Relaxed structures: Fm-3m SrF2(111) on P-3m1 MgCl2(0001)

3 cells of SrF2(111) on 4 of MgCl2(0001), with [11-2] along [11-20]; the film is strained by +2.2% and +2.2% in the plane and −1.8% along its normal. The learned potential PET-MAD placed the film on the substrate, for up to three pairs of terminations. DFT then relaxed up to 6 Å on each side of the interface, with the rest of the substrate held and the rest of the film rigid, and the same atoms of each slab alone.

The interface (32 Cl, 36 F, 16 Mg and 18 Sr atoms), relaxed in r2SCAN+rVV10:
102
Lattice="7.2295 0 0 -3.6148 6.261 0 0 0 56" pbc="T T F"
Cl 1.804 1.04 7.559
Cl 5.419 1.04 7.559
Cl -0.004 4.17 7.559
Cl 3.611 4.17 7.559
Mg 1.801 3.126 8.937
Mg 5.416 3.126 8.937
Mg -0.007 6.256 8.937
Mg 3.608 6.256 8.937
Cl -0.005 2.082 10.301
Cl 3.61 2.082 10.301
Cl -1.812 5.213 10.301
Cl 1.802 5.213 10.301
Cl 1.807 1.044 13.395
Cl 5.422 1.044 13.395
Cl 0 4.174 13.395
Cl 3.615 4.174 13.395
Mg 0 0 14.761
Mg 3.615 0 14.761
Mg -1.807 3.13 14.761
Mg 1.807 3.13 14.761
Cl 0 2.087 16.127
Cl 3.615 2.087 16.127
Cl -1.807 5.218 16.127
Cl 1.807 5.218 16.127
Cl 1.807 1.044 19.239
Cl 5.422 1.044 19.239
Cl 0 4.174 19.239
Cl 3.615 4.174 19.239
Mg 0 0 20.605
Mg 3.615 0 20.605
Mg -1.807 3.13 20.605
Mg 1.807 3.13 20.605
Cl 0 2.087 21.971
Cl 3.615 2.087 21.971
Cl -1.807 5.218 21.971
Cl 1.807 5.218 21.971
Cl 1.815 1.047 25.054
Cl 5.416 1.042 25.057
Cl -0.001 4.168 25.058
Cl 3.623 4.158 25.057
Mg -1.807 3.133 26.44
Mg 1.805 3.119 26.43
Mg -3.612 6.257 26.404
Mg 0.009 6.254 26.43
Cl -0.021 2.081 27.796
Cl 3.618 2.078 27.824
Cl -1.799 5.24 27.794
Cl 1.826 5.19 27.783
F 1.328 1.949 30.614
F -2.308 4.019 30.615
F 1.301 6.142 30.637
Sr 3.721 1.951 31.345
Sr 0.106 4.036 31.352
Sr -3.506 6.124 31.352
F -1.086 1.952 32.148
F 2.513 4.044 32.145
F -1.106 6.115 32.147
F 3.721 1.95 33.798
F 0.107 4.037 33.799
F -3.509 6.124 33.799
Sr -1.099 1.95 34.595
Sr 2.516 4.037 34.595
Sr -1.098 6.125 34.595
F 1.311 1.95 35.387
F -2.304 4.037 35.387
F 1.311 6.124 35.387
F -1.098 1.952 37.072
F 2.517 4.039 37.072
F -1.098 6.126 37.072
Sr 1.312 1.952 37.865
Sr -2.302 4.039 37.865
Sr 1.313 6.126 37.865
F 3.721 1.95 38.658
F 0.106 4.037 38.658
F -3.509 6.124 38.658
F 1.312 1.952 40.344
F -2.303 4.039 40.344
F 1.312 6.126 40.344
Sr 3.722 1.952 41.137
Sr 0.108 4.039 41.137
Sr -3.507 6.126 41.137
F -1.099 1.95 41.93
F 2.516 4.037 41.93
F -1.099 6.124 41.93
F 3.722 1.952 43.615
F 0.107 4.039 43.615
F -3.507 6.126 43.615
Sr -1.102 1.952 44.411
Sr 2.512 4.039 44.411
Sr -1.102 6.126 44.411
F 1.311 1.95 45.212
F -2.304 4.037 45.212
F 1.311 6.124 45.212
F -1.097 1.949 46.868
F 2.518 4.036 46.868
F -1.097 6.123 46.868
Sr 1.311 1.947 47.663
Sr -2.304 4.034 47.663
Sr 1.311 6.121 47.663
F 3.722 1.948 48.429
F 0.107 4.035 48.429
F -3.508 6.122 48.429

The strained slab of Fm-3m SrF2(111) alone (36 F and 18 Sr atoms), relaxed in r2SCAN+rVV10:
54
Lattice="7.2295 0 0 -3.6148 6.261 0 0 0 32" pbc="T T F"
F 1.312 1.951 7.071
F -2.302 4.038 7.071
F 1.312 6.125 7.071
Sr 3.721 1.95 7.835
Sr 0.106 4.037 7.835
Sr -3.509 6.124 7.835
F -1.1 1.949 8.634
F 2.515 4.036 8.634
F -1.1 6.123 8.634
F 3.721 1.949 10.287
F 0.106 4.036 10.287
F -3.509 6.123 10.287
Sr -1.1 1.949 11.092
Sr 2.514 4.036 11.092
Sr -1.1 6.123 11.092
F 1.309 1.948 11.886
F -2.306 4.035 11.886
F 1.309 6.122 11.886
F -1.1 1.95 13.572
F 2.515 4.037 13.572
F -1.1 6.124 13.572
Sr 1.31 1.95 14.365
Sr -2.305 4.037 14.365
Sr 1.31 6.124 14.365
F 3.719 1.948 15.158
F 0.104 4.035 15.158
F -3.511 6.122 15.158
F 1.31 1.95 16.843
F -2.305 4.037 16.843
F 1.31 6.124 16.843
Sr 3.72 1.95 17.636
Sr 0.105 4.037 17.636
Sr -3.51 6.124 17.636
F -1.101 1.948 18.43
F 2.514 4.035 18.43
F -1.101 6.122 18.43
F 3.72 1.95 20.115
F 0.105 4.037 20.115
F -3.51 6.124 20.115
Sr -1.105 1.95 20.91
Sr 2.51 4.037 20.91
Sr -1.105 6.124 20.91
F 1.309 1.948 21.711
F -2.306 4.035 21.711
F 1.309 6.122 21.711
F -1.099 1.947 23.367
F 2.516 4.035 23.367
F -1.099 6.122 23.367
Sr 1.309 1.945 24.163
Sr -2.306 4.032 24.163
Sr 1.309 6.119 24.163
F 3.72 1.946 24.929
F 0.105 4.033 24.929
F -3.51 6.12 24.929
